Relaxed structures from a DFT study of P on Si's site next to interstitial O in SiO2 (P3221)

They can include metastable forms, forms that only their symmetry keeps from distorting, and reference structures, such as a clean host or a free molecule. Many lattices were held, and may come from another functional. Learned potentials proposed many of the starting structures, and made any amorphous part.

A supercell with the defect (49 O, 1 P and 23 Si atoms, charge +1), relaxed in r2SCAN:
73
Lattice="0 -8.5203 -5.416 0 8.5203 -5.416 9.8384 0 -5.416" pbc="T T T"
O 7.96 0.689 -13.8
O 6.164 -1.16 -13.262
O 8.555 3.225 -13.133
Si 9.709 -4.301 -12.659
Si 7.122 -0.037 -12.616
Si 9.63 4.315 -12.58
O 8.826 -3.221 -11.897
O 6.217 1.078 -11.891
O 8.718 5.462 -11.93
O 8.149 -0.691 -11.558
O 3.294 -0.57 -11.488
O 5.72 3.627 -11.466
Si 3.781 -1.978 -10.824
Si 8.689 -2.015 -10.82
Si 6.215 2.253 -10.787
Si 8.657 6.568 -10.765
O 0.548 1.252 -10.33
O 2.772 2.497 -10.295
O 7.76 -5.941 -10.229
O 5.236 -1.749 -10.181
O 7.675 2.468 -10.142
O 7.689 -2.494 -9.651
O 2.765 -2.448 -9.662
O 5.189 1.798 -9.617
O 7.675 6.071 -9.582
O 0.309 2.023 -9.107
Si 1.304 -2.259 -9.011
Si 6.23 -2.257 -9.008
Si 8.708 1.95 -9.017
Si 3.736 2.002 -8.995
Si 6.17 6.265 -9.039
Si 8.494 -6.405 -8.873
O 5.627 4.863 -8.456
O 0.817 -3.674 -8.377
O 5.704 -3.651 -8.39
O 8.233 0.543 -8.391
O 3.133 0.636 -8.431
O 3.888 -5.484 -7.866
O 3.727 3.157 -7.879
O 1.325 -1.165 -7.826
O 6.294 -1.141 -7.839
O 8.79 3.042 -7.813
Si 4.722 4.285 -7.254
Si 4.787 -4.296 -7.229
Si 2.268 -0.014 -7.213
Si 7.253 -0.002 -7.22
O 1.733 -7.175 -6.941
O 6.362 1.221 -6.66
O 3.801 -3.186 -6.593
O 3.81 5.435 -6.586
O 1.363 1.123 -6.535
O 0.902 -4.983 -6.091
O 3.26 -0.647 -6.112
O 0.773 3.645 -6.066
O 5.714 3.689 -6.128
O 8.136 -0.572 -5.994
P 1.527 -6.316 -5.704
Si 3.751 -2.035 -5.454
Si 6.3 2.331 -5.493
Si 1.322 2.275 -5.411
O 5.215 -1.777 -4.831
O 0.301 -1.711 -4.771
O 2.799 2.498 -4.788
O 0.293 6.768 -4.739
O 2.739 -2.539 -4.288
O 5.329 1.832 -4.311
O 0.338 1.781 -4.23
Si 3.862 1.985 -3.685
Si 1.293 -2.258 -3.623
O 3.477 0.499 -3.14
O 0.698 -3.596 -2.947
O 1.455 -1.107 -2.484
Si 2.536 -0.052 -1.97

A supercell with the defect (49 O, 1 P and 23 Si atoms, charge +1), relaxed in HSE06:
73
Lattice="0 -8.5203 -5.416 0 8.5203 -5.416 9.8384 0 -5.416" pbc="T T T"
O 7.958 0.703 -13.79
O 6.173 -1.152 -13.268
O 8.56 3.235 -13.141
Si 9.718 -4.3 -12.66
Si 7.129 -0.038 -12.615
Si 9.637 4.313 -12.58
O 8.836 -3.231 -11.887
O 6.23 1.064 -11.871
O 8.733 5.454 -11.918
O 8.16 -0.705 -11.574
O 3.294 -0.583 -11.497
O 5.725 3.613 -11.479
Si 3.775 -1.985 -10.826
Si 8.685 -2.022 -10.821
Si 6.215 2.25 -10.785
Si 8.655 6.566 -10.765
O 2.764 2.495 -10.285
O 7.745 -5.94 -10.22
O 5.217 -1.747 -10.167
O 7.666 2.476 -10.13
O 2.748 -2.455 -9.679
O 7.67 -2.494 -9.667
O 5.182 1.803 -9.625
O 7.663 6.074 -9.595
O 0.294 2.016 -9.129
Si 1.301 -2.253 -9.013
Si 6.223 -2.251 -9.009
Si 3.737 2.009 -8.995
Si 8.705 1.957 -9.017
Si 6.168 6.27 -9.037
Si 8.488 -6.397 -8.871
O 0.817 -3.662 -8.372
O 5.703 -3.639 -8.381
O 3.144 0.647 -8.421
O 8.233 0.556 -8.386
O 5.636 4.873 -8.444
O 3.895 -5.477 -7.876
O 3.736 3.167 -7.888
O 1.344 -1.16 -7.834
O 6.304 -1.134 -7.848
O 8.803 3.049 -7.82
Si 4.73 4.285 -7.255
Si 4.791 -4.297 -7.229
Si 2.282 -0.015 -7.213
Si 7.259 -0.002 -7.222
O 1.741 -7.183 -6.929
O 6.367 1.211 -6.65
O 3.808 -3.199 -6.58
O 3.82 5.428 -6.58
O 1.376 1.113 -6.529
O 0.912 -4.987 -6.102
O 3.27 -0.659 -6.12
O 0.777 3.63 -6.077
O 5.716 3.676 -6.136
O 8.144 -0.581 -6.007
P 1.528 -6.317 -5.703
Si 3.747 -2.043 -5.452
Si 6.294 2.323 -5.493
Si 1.32 2.267 -5.412
O 0.537 -7.248 -4.91
O 5.2 -1.78 -4.817
O 0.283 -1.713 -4.756
O 2.786 2.495 -4.776
O 0.279 6.778 -4.723
O 2.722 -2.539 -4.299
O 5.315 1.829 -4.322
O 0.324 1.779 -4.243
Si 3.857 1.987 -3.684
Si 1.288 -2.255 -3.622
O 3.48 0.507 -3.132
O 0.703 -3.589 -2.938
O 1.46 -1.102 -2.492
Si 2.54 -0.053 -1.971

A supercell with the defect (49 O, 1 P and 23 Si atoms, charge +1), relaxed in PBEsol:
73
Lattice="0 -8.5203 -5.416 0 8.5203 -5.416 9.8384 0 -5.416" pbc="T T T"
O 7.948 0.668 -13.823
O 6.152 -1.184 -13.241
O 8.547 3.207 -13.115
Si 9.696 -4.3 -12.664
Si 7.111 -0.038 -12.617
Si 9.626 4.315 -12.582
O 8.703 5.478 -11.954
O 8.804 -3.205 -11.915
O 6.191 1.088 -11.91
O 8.15 -0.662 -11.539
O 3.288 -0.547 -11.467
O 5.719 3.65 -11.451
Si 3.786 -1.969 -10.824
Si 8.695 -2.003 -10.819
Si 6.215 2.259 -10.79
Si 8.662 6.574 -10.765
O 0.553 1.242 -10.326
O 2.786 2.516 -10.3
O 7.777 -5.926 -10.243
O 5.257 -1.736 -10.198
O 7.692 2.472 -10.161
O 2.786 -2.461 -9.646
O 7.712 -2.497 -9.63
O 5.203 1.789 -9.602
O 7.698 6.055 -9.565
O 0.318 2.005 -9.1
Si 1.309 -2.266 -9.012
Si 6.235 -2.26 -9.008
Si 8.709 1.941 -9.017
Si 3.736 1.997 -8.992
Si 6.177 6.253 -9.039
Si 8.495 -6.414 -8.876
O 5.625 4.836 -8.477
O 0.812 -3.696 -8.398
O 5.704 -3.67 -8.409
O 8.232 0.519 -8.405
O 3.126 0.615 -8.449
O 3.874 -5.494 -7.851
O 3.709 3.146 -7.858
O 1.312 -1.183 -7.806
O 6.275 -1.151 -7.82
O 8.767 3.03 -7.797
Si 4.715 4.287 -7.255
Si 4.781 -4.293 -7.23
Si 2.26 -0.014 -7.21
Si 7.245 -0.001 -7.217
O 1.719 -7.162 -6.96
O 6.347 1.238 -6.68
O 3.787 -3.17 -6.611
O 1.343 1.135 -6.551
O 3.795 5.455 -6.608
O 0.895 -4.961 -6.078
O 3.262 -0.622 -6.092
O 5.709 3.713 -6.107
O 8.13 -0.55 -5.972
O 0.773 3.669 -6.046
P 1.526 -6.307 -5.704
Si 3.759 -2.026 -5.453
Si 6.302 2.34 -5.493
Si 1.325 2.282 -5.409
O 5.24 -1.767 -4.847
O 0.325 -1.702 -4.791
O 2.817 2.507 -4.803
O 0.315 6.779 -4.758
O 2.763 -2.546 -4.269
O 5.348 1.82 -4.294
O 0.356 1.773 -4.211
Si 3.866 1.978 -3.683
Si 1.3 -2.264 -3.624
O 3.476 0.48 -3.153
O 0.698 -3.618 -2.966
O 1.436 -1.119 -2.464
Si 2.528 -0.052 -1.967

A supercell with the defect (49 O, 1 P and 23 Si atoms, charge +1), relaxed in RPBE:
73
Lattice="0 -8.5203 -5.416 0 8.5203 -5.416 9.8384 0 -5.416" pbc="T T T"
O 7.956 0.651 -13.836
O 6.157 -1.2 -13.228
O 8.528 3.203 -13.101
Si 9.679 -4.295 -12.668
Si 7.112 -0.036 -12.617
Si 9.618 4.316 -12.581
O 8.692 5.494 -11.971
O 8.775 -3.188 -11.94
O 6.177 1.099 -11.93
O 8.158 -0.632 -11.521
O 3.272 -0.534 -11.457
O 5.722 3.668 -11.442
Si 3.785 -1.964 -10.826
Si 8.697 -1.994 -10.823
Si 6.219 2.264 -10.795
Si 8.668 6.58 -10.767
O 0.555 1.232 -10.326
O 2.796 2.527 -10.309
O 7.785 -5.914 -10.244
O 5.267 -1.722 -10.213
O 7.706 2.474 -10.177
O 2.803 -2.477 -9.633
O 7.724 -2.495 -9.621
O 5.218 1.779 -9.595
O 7.722 6.038 -9.554
O 0.328 2.001 -9.078
Si 1.315 -2.274 -9.014
Si 6.235 -2.257 -9.011
Si 8.712 1.933 -9.019
Si 3.743 1.99 -8.991
Si 6.192 6.239 -9.036
Si 8.496 -6.417 -8.872
O 3.136 0.598 -8.455
O 5.637 4.814 -8.479
O 0.809 -3.711 -8.409
O 5.705 -3.679 -8.423
O 8.233 0.504 -8.411
O 3.87 -5.499 -7.847
O 1.305 -1.192 -7.797
O 6.255 -1.152 -7.811
O 8.749 3.026 -7.793
O 3.701 3.136 -7.848
Si 4.711 4.286 -7.251
Si 4.779 -4.289 -7.233
Si 2.26 -0.018 -7.208
Si 7.236 0.001 -7.215
O 1.699 -7.145 -6.977
O 6.333 1.251 -6.691
O 3.775 -3.162 -6.62
O 1.333 1.137 -6.556
O 3.781 5.464 -6.622
O 0.882 -4.938 -6.06
O 3.27 -0.608 -6.079
O 5.702 3.731 -6.083
O 8.123 -0.535 -5.958
O 0.77 3.683 -6.033
P 1.521 -6.296 -5.704
Si 6.302 2.345 -5.488
Si 3.768 -2.023 -5.448
Si 1.328 2.286 -5.409
O 5.261 -1.769 -4.852
O 0.343 -1.708 -4.811
O 2.83 2.518 -4.815
O 0.335 6.784 -4.775
O 2.781 -2.554 -4.252
O 5.358 1.799 -4.286
O 0.369 1.761 -4.201
Si 3.867 1.971 -3.684
Si 1.303 -2.273 -3.624
O 3.466 0.466 -3.159
O 0.7 -3.638 -2.977
O 1.409 -1.122 -2.456
Si 2.508 -0.05 -1.967
